Relaxed surfaces of CePt3 (Pm-3m)

Miller indices refer to the conventional cell with roughly a = 4.1 Å. A slab's termination, or an adsorbate's site, needn't be the most stable one. Unless it was free, the lattice is the bulk crystal's, which may come from another functional.

A (111) slab with O added as an adsorbate (3 Ce, 1 O and 9 Pt atoms), relaxed in RPBE with the first 8 atoms held:
13
Lattice="5.9385 0 0 2.9692 5.1429 0 0 0 20.4288" pbc="T T F"
Ce 5.938 3.429 6.41
Pt 1.511 0.873 6.606
Pt 4.427 0.873 6.606
Pt 2.969 3.398 6.606
Ce 2.969 1.714 8.964
Pt 5.938 1.714 8.964
Pt 4.454 4.286 8.964
Pt 7.423 4.286 8.964
Pt 3.042 0.013 11.227
Pt 1.512 2.461 11.242
Pt 4.609 2.545 11.291
Ce 3.023 5.078 11.878
O 3.735 3.601 12.956

A (111) slab (3 Ce and 9 Pt atoms), relaxed in RPBE with the first 8 atoms held:
12
Lattice="5.9385 0 0 2.9692 5.1429 0 0 0 20.4288" pbc="T T F"
Ce 5.938 3.429 6.41
Pt 1.511 0.873 6.606
Pt 4.427 0.873 6.606
Pt 2.969 3.398 6.606
Ce 2.969 1.714 8.964
Pt 5.938 1.714 8.964
Pt 4.454 4.286 8.964
Pt 7.423 4.286 8.964
Pt 2.97 0.03 11.322
Pt 1.512 2.555 11.322
Pt 4.428 2.555 11.322
Ce 2.97 5.142 11.515

A (111) slab with CO added as an adsorbate (1 C, 3 Ce, 1 O and 9 Pt atoms), relaxed in RPBE with the first 8 atoms held:
14
Lattice="5.9385 0 0 2.9692 5.1429 0 0 0 20.4288" pbc="T T F"
Ce 5.938 3.429 6.41
Pt 1.511 0.873 6.606
Pt 4.427 0.873 6.606
Pt 2.969 3.398 6.606
Ce 2.969 1.714 8.964
Pt 5.938 1.714 8.964
Pt 4.454 4.286 8.964
Pt 7.423 4.286 8.964
Pt 5.939 5.082 11.299
Pt 1.484 2.567 11.429
Pt 4.456 2.568 11.428
Ce 5.939 0.045 11.503
C 2.97 2.434 12.847
O 2.97 2.355 14.038

A (111) slab with CO added as an adsorbate (1 C, 3 Ce, 1 O and 9 Pt atoms), relaxed in RPBE with the first 8 atoms held:
14
Lattice="5.9385 0 0 2.9692 5.1429 0 0 0 20.4288" pbc="T T F"
Ce 5.938 3.429 6.41
Pt 1.511 0.873 6.606
Pt 4.427 0.873 6.606
Pt 2.969 3.398 6.606
Ce 2.969 1.714 8.964
Pt 5.938 1.714 8.964
Pt 4.454 4.286 8.964
Pt 7.423 4.286 8.964
Pt 2.97 0.002 11.403
Pt 1.487 2.57 11.402
Pt 4.453 2.571 11.403
Ce 0.001 0 11.511
C 2.984 1.712 12.72
O 2.976 1.714 13.925

A (111) slab with CO added as an adsorbate (1 C, 3 Ce, 1 O and 9 Pt atoms), relaxed in RPBE with the first 8 atoms held:
14
Lattice="5.9385 0 0 2.9692 5.1429 0 0 0 20.4288" pbc="T T F"
Ce 5.938 3.429 6.41
Pt 1.511 0.873 6.606
Pt 4.427 0.873 6.606
Pt 2.969 3.398 6.606
Ce 2.969 1.714 8.964
Pt 5.938 1.714 8.964
Pt 4.454 4.286 8.964
Pt 7.423 4.286 8.964
Pt 2.871 0.099 11.304
Pt 4.318 2.606 11.305
Pt 7.164 2.718 11.446
Ce 5.883 0.03 11.477
C 7.366 2.605 13.302
O 1.549 2.525 14.458
